Relaxed structures: amorphous Al40Nb28Hf25Sc7 oxide

A learned potential made each cell by melting and quenching, and DFT then relaxed it at 0 K.

A cell of the glass, with its volume free (Al14Hf9Nb10O67Sc2), relaxed in r2SCAN+rVV10:
102
Lattice="10.9622 0 0 0 10.9622 0 0 0 10.9622" pbc="T T T"
O 1.911 9.107 0.032
Al 1.006 5.956 0.12
O 8.031 7.872 0.121
Nb 3.849 8.533 0.264
O 9.797 2.29 0.367
O 5.339 1.507 0.522
Sc 9.923 8.234 0.608
O 1.651 4.533 0.978
O 4.114 10.143 1.039
Al 1.096 10.358 0.993
O 7.055 10.289 1.2
O 3.217 2.668 1.337
O 9.033 4.457 1.409
O 6.468 5.751 1.401
O 10.83 6.509 1.399
Nb 6.647 7.441 1.446
O 4.452 7.583 1.824
O 10.854 9.475 1.909
O 1.997 0.431 2.041
Hf 3.997 0.895 2.058
Hf 9.82 2.783 2.444
Al 2.304 3.775 2.416
Al 9.576 5.785 2.413
O 7.982 1.967 2.46
Nb 7.265 0.312 2.715
O 8.518 7.212 2.668
O 10.435 0.905 2.958
O 0.924 2.97 3.201
O 5.573 0.672 3.336
O 3.421 4.675 3.301
O 6.423 8.368 3.278
Al 1.202 1.173 3.481
Al 4.659 8.22 3.504
Al 10.393 10.081 3.533
O 8.521 10.125 3.634
O 9.937 4.569 3.669
O 3.653 9.611 3.669
O 2.937 1.619 4.081
Al 8.188 8.368 4.079
O 10.169 8.455 4.423
O 0.956 10.576 4.419
O 4.285 7.022 4.732
Al 2.5 9.904 4.915
O 1.463 5.905 4.96
Hf 3.409 5.158 5.128
O 7.645 2.628 5.273
Hf 0.169 4.266 5.342
O 10.412 2.263 5.527
O 4.653 3.475 5.568
O 7.666 8.457 5.739
Hf 0.369 7.526 5.77
Nb 3.428 1.796 5.95
O 2.251 8.432 5.857
O 2.152 3.668 5.972
O 3.07 0.024 6.135
O 10.159 5.909 6.078
Al 3.88 7.787 6.3
O 5.341 1.16 6.362
Nb 6.336 2.944 6.427
O 4.994 9.034 6.619
O 8.147 0.405 6.666
O 6.443 4.829 6.942
Nb 9.276 1.841 6.963
O 3.814 6.189 7.108
Hf 6.358 10.298 7.073
Al 8.401 7.981 7.22
O 10.795 4.023 7.4
O 10.151 8.028 7.386
O 2.34 1.875 7.583
O 8.037 3.056 7.774
O 1.345 6.859 7.804
O 8.232 6.401 8.006
Sc 1.628 3.739 8.215
Hf 10.331 5.919 8.274
O 7.538 9.079 8.268
O 1.22 9.905 8.309
O 5.553 2.747 8.43
O 10.238 1.252 8.482
Nb 7.226 4.855 8.662
O 5.954 10.933 8.967
Nb 1.762 0.716 9.094
Hf 3.95 6.098 9.093
O 3.516 8.233 9.052
Nb 1.543 8.268 9.063
O 3.332 4.275 9.485
O 9.082 4.842 9.548
O 5.844 5.807 9.483
O 0.731 5.051 9.565
O 3.297 0.369 9.786
O 1.49 2.523 9.839
Nb 6.207 1.756 9.887
O 0.031 7.415 9.995
O 7.939 0.898 10.069
Al 9.775 0.777 10.225
Hf 7.411 9.732 10.162
O 7.189 3.459 10.287
O 9.399 9.945 10.46
O 0.529 0.354 10.626
O 2.649 6.72 10.679
O 5.68 8.383 10.681
Al 8.844 3.705 10.842
Al 2.546 3.45 10.852

A cell of the glass, with its volume free (Al14Hf8Nb9O64Sc3), relaxed in r2SCAN+rVV10:
98
Lattice="10.6098 0 0 0 10.6098 0 0 0 10.6098" pbc="T T T"
O 7.882 1.617 0.055
O 4.49 3.807 0.27
O 3.638 6.994 0.289
Hf 6.216 2.564 0.406
O 1.646 3.85 0.524
O 0.21 1.197 0.729
Nb 8.031 5.328 0.686
O 0.595 7.172 0.73
O 8.159 7.261 0.667
Al 3.747 8.736 0.696
O 2.122 9.579 0.684
Hf 2.007 5.801 1.173
O 7.234 9.67 1.227
O 6.058 6.107 1.291
O 9.733 9.561 1.368
Hf 8.854 0.754 1.48
O 2.682 1.876 1.596
O 5.429 1.232 1.903
Hf 0.876 2.892 2.045
O 6.909 3.758 1.98
Al 8.403 8.392 2.025
Hf 0.764 8.626 2.136
O 4.567 9.145 2.219
O 3.617 5.183 2.295
O 8.891 5.071 2.417
O 9.488 2.486 2.491
O 0.823 4.912 2.689
O 2.429 7.637 2.654
Nb 5.34 5.286 2.893
O 9.741 7.557 2.908
Nb 6.206 10.224 3.046
O 7.851 0.441 3.235
Hf 3.924 1.911 3.155
Al 8.235 3.546 3.181
O 7.174 8.388 3.364
Al 10.13 5.91 3.491
Al 3.794 8.309 3.652
O 4.995 3.61 3.781
O 3.054 0.278 3.949
O 1.707 2.437 3.941
O 4.844 6.868 3.895
O 0.794 9.633 3.99
O 6.979 5.731 4.086
O 5.543 1.093 4.399
Al 1.32 0.622 4.68
O 7.476 3.123 4.691
O 5.225 9.238 4.661
O 0.553 6.767 4.818
O 9.564 4.871 4.953
Nb 6.59 7.357 5.014
O 10.248 1.148 5.159
Al 1.028 8.376 5.243
Al 5.722 2.841 5.331
O 2.849 8.467 5.265
O 3.828 2.441 5.516
Al 2.25 3.231 5.454
Hf 4.152 0.186 5.734
Al 7.903 4.463 5.872
O 2.074 4.889 5.932
O 7.669 8.708 5.941
Al 0.328 5.452 5.951
O 2.167 0.555 6.334
O 5.193 7.065 6.421
O 6.123 4.141 6.52
O 7.511 6.167 6.468
O 10.524 8.783 6.548
O 0.974 2.768 6.593
Al 3.728 7.96 6.728
Nb 9.814 1.845 6.82
O 8.803 3.352 7.002
O 5.408 1.093 7.069
Nb 8.863 9.111 7.292
O 8.763 0.367 7.397
Al 5.941 5.733 7.41
O 4.183 9.51 7.39
O 2.571 7.089 7.588
O 0.299 5.721 7.66
Al 1.895 1.691 7.763
Nb 2.335 5.259 8.003
O 4.324 5.234 8.266
O 2.596 3.236 8.424
O 0.301 1.254 8.477
O 6.933 9.842 8.594
Nb 5.26 10.608 8.644
O 8.718 7.927 8.743
O 6.243 6.703 9.022
O 2.622 0.701 9.171
O 0.301 9.127 9.289
Sc 10.46 6.842 9.41
O 1.772 5.719 9.676
O 5.014 1.516 9.761
Nb 0.999 0 9.987
Sc 6.942 8.384 9.985
O 6.85 4.344 10.096
O 4.912 9.242 10.067
O 9.466 5.242 10.201
Hf 4.975 5.645 10.183
Sc 3.098 2.563 10.298

A cell of the glass, with its volume free (Al14Hf9Nb10O67Sc2), relaxed in r2SCAN+rVV10:
102
Lattice="10.8517 0 0 0 10.8517 0 0 0 10.8517" pbc="T T T"
Hf 7.382 1.434 0.107
O 7.347 8.513 0.092
Hf 0.049 2.513 0.191
O 5.649 2.59 0.248
O 6.24 6.004 0.156
Nb 0.86 9.968 0.342
O 9.702 7.081 0.631
Al 2.114 4.814 0.787
O 4.864 8.714 0.778
O 0.133 4.554 0.859
O 6.232 0.055 1.045
O 2.094 8.759 1.13
O 3.889 4.449 1.231
O 3.705 1.364 1.677
O 7.906 2.292 1.736
Nb 6.864 9.338 1.784
O 8.535 10.1 2.001
O 0.239 10.556 1.969
O 10.445 2.626 2.193
Nb 3.574 8.505 2.267
Al 9.274 7.057 2.38
O 1.818 4.861 2.541
O 3.498 6.741 2.581
Al 0.121 4.338 2.696
O 7.581 7.463 2.726
Al 8.913 2.37 3.114
Nb 3.808 4.86 3.112
O 5.409 8.874 3.142
O 9.809 5.593 3.191
Al 9.855 10.157 3.195
O 10.136 8.311 3.309
Nb 4.295 1.671 3.436
O 5.296 3.422 3.455
O 2.771 9.461 3.613
O 6.062 1.044 3.808
O 5.474 5.76 3.821
O 2.986 3.063 3.854
O 9.096 0.942 4.179
O 8.129 3.516 4.274
O 7.511 9.506 4.281
O 0.095 3.684 4.417
Hf 6.436 7.578 4.486
O 3.571 0.693 4.872
Nb 6.453 4.216 4.885
O 2.822 5.417 4.866
O 10.643 10.07 4.891
Al 10.727 8.284 4.967
Nb 7.171 0.197 5.138
Sc 9.655 5.043 5.291
O 7.515 5.821 5.312
Hf 1.772 3.773 5.501
O 4.481 7.822 5.473
Sc 3.11 9.278 5.519
O 1.455 8.054 5.704
O 1.208 1.689 5.974
O 10.01 7.025 6.006
Nb 10.382 0.707 6.148
Al 3.741 6.349 6.091
O 6.133 2.918 6.221
O 4.947 5.092 6.215
O 5.834 10.504 6.294
Al 2.911 1.255 6.421
O 7.124 8.014 6.351
O 0.671 5.013 6.536
O 8.427 10.811 6.628
O 3.357 2.913 6.756
Al 0.863 6.754 6.904
O 8.821 4.557 7.139
O 3.009 10.571 7.211
Al 4.925 3.745 7.367
Hf 7.74 6.338 7.469
O 2.678 6.678 7.45
O 0.059 10.463 7.462
O 9.618 1.861 7.606
Hf 6.693 9.451 7.874
O 6.362 4.921 8.169
Al 9.038 3.343 8.376
O 8.592 8.918 8.51
O 0.5 6.998 8.626
O 6.492 7.487 8.615
Hf 9.307 10.81 8.8
O 4.978 9.339 8.927
Al 3.41 10.091 8.861
O 7.333 0.233 9.133
O 4.446 3.498 9.132
O 8.817 6.416 9.217
Al 2.266 7.215 9.192
O 10.376 3.789 9.453
O 2.169 9.033 9.477
O 7.74 3.148 9.617
O 3.718 0.804 9.67
O 3.944 6.797 9.695
Hf 6.14 4.307 10.019
Hf 10.573 5.763 10.086
Al 8.862 8.052 10.109
Nb 5.476 7.552 10.225
O 10.124 9.444 10.296
O 9.432 1.252 10.42
O 1.205 0.813 10.545
O 1.724 6.099 10.532
Nb 3.791 2.249 10.721
O 2.084 3.182 10.82

A cell of the glass, with its volume free (Al14Hf9Nb10O67Sc2), relaxed in r2SCAN+rVV10:
102
Lattice="10.7647 0 0 0 10.7647 0 0 0 10.7647" pbc="T T T"
O 9.831 5.794 0.067
O 5.788 3.865 0.154
O 1.147 1.474 0.438
O 4.153 2.079 0.535
O 1.757 6.698 0.5
Hf 8.435 7.29 0.598
O 9.914 8.899 0.625
O 7.555 10.124 0.713
O 9.501 0.892 0.945
O 4.624 10.106 1.044
Al 7.372 3.674 1.077
O 6.373 7.732 1.119
Al 5.322 0.968 1.224
O 0.514 3.954 1.199
Nb 4.099 3.984 1.298
O 6.996 1.8 1.386
O 7.941 5.418 1.563
O 4.519 5.683 1.702
Al 9.797 4.94 1.778
Nb 10.753 2.27 1.929
O 9.06 3.192 1.939
O 3.333 7.899 2.181
Hf 9.175 9.959 2.23
O 10.729 6.377 2.345
Al 1.74 7.002 2.314
Al 5.082 7.254 2.269
Al 3.874 9.519 2.54
O 8.507 8.001 2.573
O 0.085 0.218 2.794
O 6.61 3.712 2.897
O 5.204 1.079 3.021
O 3.429 3.325 2.953
O 5.308 8.882 3.348
O 2.152 5.647 3.481
O 0.959 8.167 3.518
O 7.66 10.547 3.451
Hf 7.184 1.78 3.562
O 0.662 2.796 3.588
O 6.138 6.61 3.589
O 9.302 5.087 3.711
O 2.898 10.432 3.695
Nb 7.392 5.233 3.884
Nb 10.075 7.04 4.074
Hf 7.117 8.549 4.114
Sc 0.96 10.007 4.359
O 8.853 2.377 4.546
Nb 2.6 4.205 4.5
O 9.578 9.051 4.476
Hf 4.256 0.768 4.762
O 8.165 6.89 4.88
O 6.285 1.471 5.338
O 3.419 2.422 5.475
Nb 10.486 2.631 5.479
O 6.762 4.439 5.475
O 4.012 5.007 5.458
O 0.481 1.036 5.556
O 10.67 6.441 5.692
O 1.15 3.929 5.766
O 5.001 10.082 5.922
O 7.277 9.087 6.043
Al 9.522 9.182 6.257
O 0.567 9.306 6.329
O 2.829 0.347 6.731
O 8.9 10.762 6.688
Hf 6.797 0.223 6.832
Nb 5.402 4.738 6.819
Al 3.334 2.045 7.234
Al 9.873 6.302 7.315
O 9.701 2.602 7.359
O 5.686 6.425 7.389
O 9.102 7.888 7.354
Al 1.592 10.096 7.469
Al 4.27 10.113 7.535
O 4.98 1.134 7.729
O 8.716 5.092 7.736
Sc 7.122 7.795 7.723
O 4.063 3.656 7.764
Al 9.629 0.908 7.968
O 2.933 9.073 8.148
O 6.447 3.669 8.158
O 7.728 1.465 8.343
Al 8.26 3.499 8.315
O 5.889 9.52 8.305
O 0.55 0.307 8.498
O 0.23 6.475 8.628
O 2.976 1.9 8.99
O 2.586 6.111 8.985
Hf 5.007 2.555 9.348
O 0.712 3.662 9.305
O 9.194 10.718 9.462
O 7.542 7.914 9.678
Nb 2.769 7.74 9.763
Nb 0.841 5.399 9.985
O 5.975 0.778 10.146
Al 1.913 2.659 10.126
O 4.525 7.846 10.089
O 8.222 3.047 10.188
Nb 7.909 1.07 10.383
O 1.72 9.255 10.439
Hf 6.011 9.173 10.477
Hf 0.228 10.466 10.499
O 2.769 4.127 10.751

A cell of the glass, with its volume free (Al13Hf8Nb10O65Sc3), relaxed in r2SCAN+rVV10:
99
Lattice="10.4949 0 0 0 10.4949 0 0 0 10.4949" pbc="T T T"
O 7.485 3.743 0.157
O 4.694 9.436 0.164
O 1.998 5.494 0.341
O 1.609 10.263 0.394
Hf 0.018 1.184 0.633
Nb 7.248 1.643 0.569
O 0.169 7.619 0.659
O 1.34 2.618 0.853
O 2.722 7.809 1.106
O 3.666 1.266 1.213
Nb 6.397 9.025 1.236
Nb 4.299 2.967 1.266
O 7.93 5.822 1.335
O 5.374 4.807 1.428
Hf 3.252 9.79 1.545
Nb 8.985 4.282 1.587
Al 9.707 8.827 1.554
O 8.949 2.336 1.736
O 5.741 7.233 1.771
O 8.056 8.459 1.8
Nb 1.184 6.491 1.905
O 7.212 0.305 1.986
O 5.982 2.357 2.013
O 0.086 4.961 2.313
O 10.258 10.354 2.269
O 5.113 9.597 2.64
O 3.413 3.55 2.895
Nb 6.286 5.904 2.989
O 10.44 7.618 3.134
O 7.521 4.176 3.194
O 2.284 6.52 3.397
Sc 5.931 0.864 3.512
O 2.29 9.621 3.504
Al 0.669 0.022 3.745
O 3.87 1.084 3.752
O 1.064 1.667 3.937
O 7.649 6.784 3.866
O 5.021 5.884 4.345
Nb 3.629 2.8 4.598
O 5.485 2.787 4.571
Hf 1.588 7.889 4.671
Nb 7.682 3.3 4.888
O 9.499 3.554 4.911
Hf 9.057 7.742 4.917
O 0.083 9.342 4.914
O 7.565 1.373 5.011
Al 3.59 10.274 4.962
Al 0.519 2.726 5.157
O 1.914 3.813 5.351
O 7.852 9.21 5.359
O 5.368 10.229 5.351
O 2.986 8.818 5.781
O 3.005 1.208 6.013
O 6.848 4.443 6.006
O 0.345 7.02 5.983
Al 4.674 5.813 6.062
O 4.183 4.113 6.445
Nb 6.967 10.489 6.394
O 8.476 6.474 6.451
O 0.368 1.726 6.614
O 3.031 6.386 6.594
Al 2.318 4.661 6.873
O 5.834 6.643 7.116
Al 7.19 5.485 7.357
Al 2.827 8.159 7.449
O 5.861 1.395 7.468
O 8.751 3.183 7.615
O 8.62 0.227 7.672
Nb 2.001 1.073 7.68
Hf 9.98 6.441 7.784
O 1.664 9.741 7.831
Al 9.574 1.68 7.928
O 6.704 9.212 7.899
O 2.549 3.199 7.974
O 0.916 5.003 8.004
O 4.268 8.83 8.143
Hf 4.726 2.973 8.283
Al 5.61 7.758 8.501
O 9.598 8.23 8.488
O 6.073 4.467 8.599
O 3.55 1.123 8.745
O 8.313 5.545 8.78
O 1.979 7.425 8.861
Sc 5.207 0.006 9.004
O 0.606 1.672 9.035
Al 8.3 9.443 8.997
Al 8.59 3.765 9.238
O 4.632 6.531 9.585
Sc 0.773 8.924 9.61
O 8.801 1.829 9.799
Hf 1.533 3.77 9.774
O 6.84 7.702 9.874
O 5.66 2 10.024
O 3.694 3.655 10.064
O 7.055 10.322 10.115
Al 3.035 6.819 10.172
O 9.981 4.215 10.311
Hf 6.388 5.658 10.38
O 9.548 9.838 10.378

A cell of the glass, with its volume free (Al14Hf9Nb9O66Sc3), relaxed in r2SCAN+rVV10:
101
Lattice="10.6824 0 0 0 10.6824 0 0 0 10.6824" pbc="T T T"
Al 9.075 3.164 0.042
O 1.428 7.383 0.34
Al 6.81 1.673 0.381
Nb 3.363 7.409 0.39
O 9.692 7.336 0.52
O 4.192 9.025 0.61
O 0.034 2.994 0.799
O 9.177 9.989 0.758
Al 2.896 3.554 0.89
Sc 0.252 9.036 0.877
O 1.215 0.16 0.984
O 5.433 0.971 1.168
O 8.243 2.112 1.339
Hf 8.361 6.048 1.258
O 6.807 9.506 1.327
O 4.652 3.572 1.36
O 6.901 4.595 1.43
O 1.922 4.757 1.72
Al 5.142 9.89 1.822
O 2.571 2.156 1.934
Al 4.257 1.748 2.217
O 3.208 7.073 2.227
Al 0.458 3.843 2.327
O 9.718 5.038 2.497
O 7.72 7.376 2.608
Hf 8.51 9.316 2.623
O 3.812 0.067 2.825
O 10.474 9.209 2.846
Sc 1.566 0.596 3.011
Al 8.785 2.011 3.008
O 10.541 2.318 3.23
Hf 5.899 4.092 3.193
O 5.563 6.119 3.242
O 5.326 8.911 3.506
O 8.346 0.41 3.627
O 5.103 2.303 3.648
Hf 2.645 5.724 3.623
O 7.763 3.231 3.787
O 0.997 4.578 4.028
O 3.905 4.366 4.18
Al 9.99 5.427 4.235
Nb 6.28 7.422 4.26
O 2.051 9.675 4.31
O 2.324 1.983 4.541
Al 3.843 9.942 4.458
O 7.998 8.682 4.646
O 10.593 7.024 4.734
O 8.25 5.951 4.882
Al 3.937 2.568 5.033
O 2.504 7.071 5.166
Al 1.116 8.386 5.186
Hf 0.66 2.659 5.367
O 9.79 4.076 5.418
O 6.186 4.269 5.408
O 4.384 0.788 5.483
O 10.463 0.925 5.482
Al 9.039 7.496 5.527
Hf 8.752 10.58 5.641
Nb 7.966 3.749 5.794
O 5.434 6.676 5.845
O 4.37 9.097 5.928
O 7.965 1.815 6.077
O 10.058 8.954 6.119
O 6.868 10.009 6.516
O 4.111 3.321 6.644
Al 5.065 4.911 6.659
O 1.841 8.867 6.859
Nb 5.257 0.046 6.998
Hf 3.626 7.556 6.998
O 1.3 3.269 7.115
O 8.237 7.332 7.114
O 3.583 5.607 7.433
O 8.234 3.615 7.65
O 8.972 0.14 7.752
O 6.085 1.56 7.814
Nb 7.98 1.718 8.201
Hf 2.779 3.839 8.241
O 6.152 5.259 8.156
O 5.382 7.966 8.174
Sc 9.622 8.811 8.177
O 10.456 6.94 8.441
Nb 6.911 7.068 8.425
O 3.982 10.345 8.366
O 1.616 0.859 8.531
Nb 2.13 9.748 8.473
O 2.934 8.006 9.03
O 7.929 8.563 9.301
O 4.595 3.619 9.364
O 1.698 5.203 9.398
O 0.443 9.431 9.422
O 9.592 2.02 9.451
O 7.266 0.554 9.802
O 7.222 3.094 10
Nb 0.224 6.141 9.972
O 2.322 2.832 10.056
O 7.072 6.28 10.236
Hf 0.793 1.527 10.26
Nb 5.814 4.61 10.253
O 9.415 4.898 10.409
Al 7.719 9.739 10.536
O 4.466 5.96 10.635
